Relaxed crystal structures

Pt15ZnSi8 (I-4m2), relaxed in r2SCAN:
{"group": "I-4m2", "cell": {"a": 7.866, "c": 12.011}, "sites": [["Pt", "2a", 0, 0, 0], ["Pt", "2b", 0, 0, 0.5], ["Pt", "2c", 0, 0.5, 0.25], ["Pt", "4e", 0, 0, 0.2484], ["Pt", "4f", 0, 0.5, 0.5004], ["Pt", "8g", 0.2488, 0.2488, 0], ["Pt", "8h", 0.2562, 0.7562, 0.25], ["Zn", "2d", 0, 0.5, 0.75], ["Si", "8i", 0.2452, 0, 0.3785], ["Si", "8i", 0.2504, 0, 0.8738]]}

Pt15AgSi8 (I-4m2), relaxed in r2SCAN:
{"group": "I-4m2", "cell": {"a": 7.873, "c": 12.072}, "sites": [["Pt", "2a", 0, 0, 0], ["Pt", "2b", 0, 0, 0.5], ["Pt", "2c", 0, 0.5, 0.25], ["Pt", "4e", 0, 0, 0.2472], ["Pt", "4f", 0, 0.5, 0.501], ["Pt", "8g", 0.2493, 0.2493, 0], ["Pt", "8h", 0.2511, 0.7511, 0.25], ["Ag", "2d", 0, 0.5, 0.75], ["Si", "8i", 0.2418, 0, 0.3779], ["Si", "8i", 0.251, 0, 0.8751]]}

OsPt15Si8 (F-43m), relaxed in r2SCAN:
{"group": "F-43m", "cell": {"a": 11.368}, "sites": [["Os", "4a", 0, 0, 0], ["Pt", "4b", 0.5, 0.5, 0.5], ["Pt", "4c", 0.25, 0.25, 0.25], ["Pt", "4d", 0.75, 0.75, 0.75], ["Pt", "24f", 0.2522, 0, 0], ["Pt", "24g", 0.0007, 0.25, 0.25], ["Si", "16e", 0.1214, 0.1214, 0.1214], ["Si", "16e", 0.625, 0.625, 0.625]]}

NiPt15Si8 (I-4m2), relaxed in r2SCAN:
{"group": "I-4m2", "cell": {"a": 7.863, "c": 11.849}, "sites": [["Ni", "2a", 0, 0, 0], ["Pt", "2b", 0, 0, 0.5], ["Pt", "2c", 0, 0.5, 0.25], ["Pt", "2d", 0, 0.5, 0.75], ["Pt", "4e", 0, 0, 0.2494], ["Pt", "4f", 0, 0.5, 0.0009], ["Pt", "8g", 0.2456, 0.2456, 0], ["Pt", "8h", 0.2502, 0.7502, 0.25], ["Si", "8i", 0.2446, 0, 0.8761], ["Si", "8i", 0.2508, 0, 0.3758]]}

RuPt15Si8 (F-43m), relaxed in r2SCAN:
{"group": "F-43m", "cell": {"a": 11.362}, "sites": [["Ru", "4a", 0, 0, 0], ["Pt", "4b", 0.5, 0.5, 0.5], ["Pt", "4c", 0.25, 0.25, 0.25], ["Pt", "4d", 0.75, 0.75, 0.75], ["Pt", "24f", 0.2516, 0, 0], ["Pt", "24g", 0.0006, 0.25, 0.25], ["Si", "16e", 0.1214, 0.1214, 0.1214], ["Si", "16e", 0.6249, 0.6249, 0.6249]]}

RuPt15Si8 (F-43m), relaxed in PBEsol:
{"group": "F-43m", "cell": {"a": 11.325}, "sites": [["Ru", "4a", 0, 0, 0], ["Pt", "4b", 0.5, 0.5, 0.5], ["Pt", "4c", 0.25, 0.25, 0.25], ["Pt", "4d", 0.75, 0.75, 0.75], ["Pt", "24f", 0.2517, 0, 0], ["Pt", "24g", 0.0007, 0.25, 0.25], ["Si", "16e", 0.1214, 0.1214, 0.1214], ["Si", "16e", 0.6249, 0.6249, 0.6249]]}

Pt15CdSi8 (I-4m2), relaxed in r2SCAN:
{"group": "I-4m2", "cell": {"a": 7.882, "c": 12.147}, "sites": [["Pt", "2a", 0, 0, 0], ["Pt", "2b", 0, 0, 0.5], ["Pt", "2c", 0, 0.5, 0.25], ["Pt", "4e", 0, 0, 0.2454], ["Pt", "4f", 0, 0.5, 0.5015], ["Pt", "8g", 0.2491, 0.2491, 0], ["Pt", "8h", 0.2511, 0.7511, 0.25], ["Cd", "2d", 0, 0.5, 0.75], ["Si", "8i", 0.2363, 0, 0.3794], ["Si", "8i", 0.2518, 0, 0.8755]]}

Pt15CuSi8 (I-4m2), relaxed in r2SCAN:
{"group": "I-4m2", "cell": {"a": 7.846, "c": 11.985}, "sites": [["Pt", "2a", 0, 0, 0], ["Pt", "2b", 0, 0, 0.5], ["Pt", "2c", 0, 0.5, 0.25], ["Pt", "4e", 0, 0, 0.2501], ["Pt", "4f", 0, 0.5, 0.0005], ["Pt", "8g", 0.2492, 0.2492, 0], ["Pt", "8h", 0.2556, 0.7556, 0.25], ["Cu", "2d", 0, 0.5, 0.75], ["Si", "8i", 0.2492, 0, 0.8738], ["Si", "8i", 0.2506, 0, 0.3767]]}

MgPt15Si8 (I-4m2), relaxed in r2SCAN:
{"group": "I-4m2", "cell": {"a": 7.919, "c": 11.936}, "sites": [["Mg", "2a", 0, 0, 0], ["Pt", "2b", 0, 0, 0.5], ["Pt", "2c", 0, 0.5, 0.25], ["Pt", "2d", 0, 0.5, 0.75], ["Pt", "4e", 0, 0, 0.2471], ["Pt", "4f", 0, 0.5, 0.0041], ["Pt", "8g", 0.2459, 0.2459, 0], ["Pt", "8h", 0.2486, 0.7486, 0.25], ["Si", "8i", 0.2473, 0, 0.6243], ["Si", "8i", 0.2602, 0, 0.1287]]}
